Relaxed surfaces of SbSc3Se2 (P-3m1)

Miller indices refer to the conventional cell with roughly a = 4.0 Å, c = 9.7 Å. A slab's termination, or an adsorbate's site, needn't be the most stable one. Unless it was free, the lattice is the bulk crystal's, which may come from another functional.

A (01-12) slab (5 Sb, 15 Sc and 10 Se atoms), relaxed in r2SCAN+rVV10:
30
Lattice="3.9438 0 0 0 11.8406 0 0 0 26.234" pbc="T T F"
Sb 0 11.811 7.188
Se 0 4.063 7.385
Se 0 7.852 7.414
Sc 1.972 2.054 7.59
Sc 1.972 5.987 7.794
Sc 1.972 9.765 7.764
Sc 0 4.1 10.195
Sc 0 7.902 10.21
Sc 0 11.731 10.194
Sb 1.972 1.985 10.348
Se 1.972 6.005 10.381
Se 1.972 9.824 10.406
Sc 1.972 6.042 13.047
Sb 0 3.941 13.117
Se 0 7.957 13.112
Sc 1.972 9.861 13.117
Se 0 11.764 13.122
Sc 1.972 1.84 13.187
Se 1.972 9.898 15.828
Se 1.972 1.876 15.853
Sb 1.972 5.896 15.886
Sc 0 3.781 16.039
Sc 0 7.991 16.04
Sc 0 11.82 16.024
Sc 1.972 1.894 18.44
Sc 1.972 9.957 18.47
Sc 1.972 5.827 18.644
Se 0 0.03 18.82
Se 0 3.818 18.849
Sb 0 7.911 19.046

A (01-13) slab (10 Sb, 30 Sc and 20 Se atoms), relaxed in r2SCAN+rVV10:
60
Lattice="7.8875 0 0 -1.9719 14.0899 0 0 0 26.6221" pbc="T T F"
Se 1.998 1.229 7.702
Se 5.891 1.23 7.7
Sc 0.001 2.754 7.78
Sb 0.006 11.404 8.29
Sb 3.938 11.389 8.314
Sc 1.976 13.507 8.342
Sc 5.912 13.484 8.341
Se 0 7.617 9.223
Se 3.942 7.655 9.273
Sc 1.949 9.545 9.294
Sc 5.938 9.545 9.293
Se -0.002 4.025 10.042
Se 3.943 4.019 10.015
Sc 1.995 5.967 10.099
Sc 5.89 5.97 10.098
Sc 1.967 2.072 10.391
Sc 5.922 2.072 10.393
Sb 0.002 0.018 11.042
Sb 3.942 0.038 11.04
Sc 0.005 12.012 11.223
Sc 3.939 12.021 11.232
Sc -0.007 8.224 11.938
Se 1.972 10.18 11.881
Se 5.916 10.183 11.871
Sc 3.951 8.24 11.985
Sc -0.001 4.515 12.705
Sc 3.945 4.506 12.748
Se 5.912 6.446 12.667
Se 1.976 6.452 12.667
Sb 1.972 2.484 13.311
Sb 5.916 2.484 13.311
Sc -0.001 0.461 13.874
Sc 3.945 0.453 13.918
Se -0.004 12.605 13.955
Se 3.948 12.611 13.955
Sc 5.908 10.817 14.637
Se 0 8.878 14.741
Sc 1.979 10.833 14.684
Se 3.944 8.874 14.751
Sc 1.967 7.045 15.399
Sc 5.921 7.036 15.39
Sb 0.002 4.929 15.582
Sb 3.941 4.949 15.58
Sc 1.977 2.895 16.231
Sc 5.909 2.895 16.229
Sc -0.023 13.09 16.523
Sc 3.969 13.087 16.524
Se 0.001 0.948 16.607
Se 3.946 0.943 16.58
Sc 0.023 9.512 17.328
Sc 3.921 9.512 17.329
Se 5.917 11.402 17.349
Se 1.972 11.441 17.399
Sc -0.005 5.55 18.28
Sc 3.948 5.574 18.281
Sb 1.966 7.653 18.332
Sb 5.922 7.668 18.308
Sc 3.942 2.213 18.842
Se 1.946 3.739 18.92
Se 5.941 3.738 18.922

A (01-13) slab (5 Sb, 15 Sc and 10 Se atoms), relaxed in r2SCAN+rVV10 with the first 11 atoms held:
30
Lattice="3.9438 0 0 -1.9719 14.0899 0 0 0 26.2878" pbc="T T F"
Sb 0 0 11.304
Sc 0 12.051 11.805
Se 1.972 10.17 12.139
Sc 0 8.287 12.476
Se 1.972 6.403 12.813
Sc 0 4.522 13.147
Sb 1.972 2.484 13.648
Sc 0 0.445 14.149
Se 0 12.654 14.483
Sc 1.972 10.77 14.82
Se 0 8.887 15.157
Se 1.972 5.128 7.47
Se 1.972 1.443 8.042
Sc 0 3.462 8
Sc 1.972 13.631 8.609
Sb 0 11.529 8.708
Sc 1.972 9.643 9.58
Se 0 7.741 9.746
Sc 1.972 5.833 10.049
Se 0 3.952 10.537
Sc 1.972 2.04 10.807
Sc 1.972 7.027 15.556
Sb 0 4.954 15.978
Sc 1.972 2.885 16.441
Se 0 1.022 16.964
Sc 0 13.199 16.974
Se 1.972 11.426 17.616
Sc 0 9.535 17.675
Sc 0 5.677 18.611
Sb 1.972 7.659 18.606

A (01-11) slab (10 Sb, 30 Sc and 20 Se atoms), relaxed in r2SCAN+rVV10:
60
Lattice="7.8875 0 0 -1.9719 10.257 0 0 0 31.0024" pbc="T T F"
Sc 0.008 4.993 7.904
Se 1.992 6.542 7.981
Se 5.895 6.523 7.967
Sb -0.007 0.116 8.712
Sb 3.953 0.075 8.739
Sc -0.02 8.282 8.778
Sc 3.967 8.251 8.756
Sc 2.002 1.921 9.703
Sc 5.89 1.932 9.705
Se 3.943 3.867 10.082
Se 0.003 3.825 10.173
Sc 1.949 5.728 10.62
Sc 5.939 5.736 10.622
Se 3.943 7.536 11.27
Se 0.001 7.553 11.308
Sc 5.921 9.409 11.629
Sc 1.965 9.408 11.659
Sb 1.965 1.131 12.346
Sb 5.922 1.126 12.345
Sc 0.001 3.211 12.77
Sc 3.944 3.194 12.757
Se 1.981 5.021 13.319
Se 5.907 5.023 13.317
Sc 0.004 6.844 13.906
Sc 3.939 6.839 13.861
Se 1.976 8.676 14.424
Se 5.911 8.673 14.429
Sc 1.977 0.225 15.039
Sc 5.909 0.233 15.046
Sb 0.002 2.271 15.509
Sb 3.941 2.278 15.493
Sc 1.967 4.324 15.963
Sc 5.922 4.316 15.956
Se -0.004 6.13 16.579
Se 3.949 6.133 16.574
Sc 1.967 7.962 17.097
Sc 5.92 7.967 17.141
Se -0.009 9.785 17.684
Se 3.953 9.783 17.686
Sc 3.942 1.338 18.232
Sc 0 1.355 18.246
Sb 1.978 3.418 18.656
Sb 5.909 3.423 18.657
Sc 0.007 5.398 19.343
Sc 3.939 5.397 19.373
Se 1.97 7.253 19.694
Se 5.917 7.27 19.733
Sc 0.023 9.078 20.382
Sc 3.921 9.07 20.38
Se 3.941 0.724 20.829
Se 0.001 0.682 20.921
Sc 1.942 2.628 21.299
Sc 5.942 2.617 21.297
Sc 1.992 6.524 22.224
Sc 5.892 6.555 22.246
Sb 3.951 4.433 22.291
Sb -0.009 4.474 22.264
Se -0.02 8.264 23.021
Se 3.964 8.283 23.036
Sc 1.964 9.813 23.098
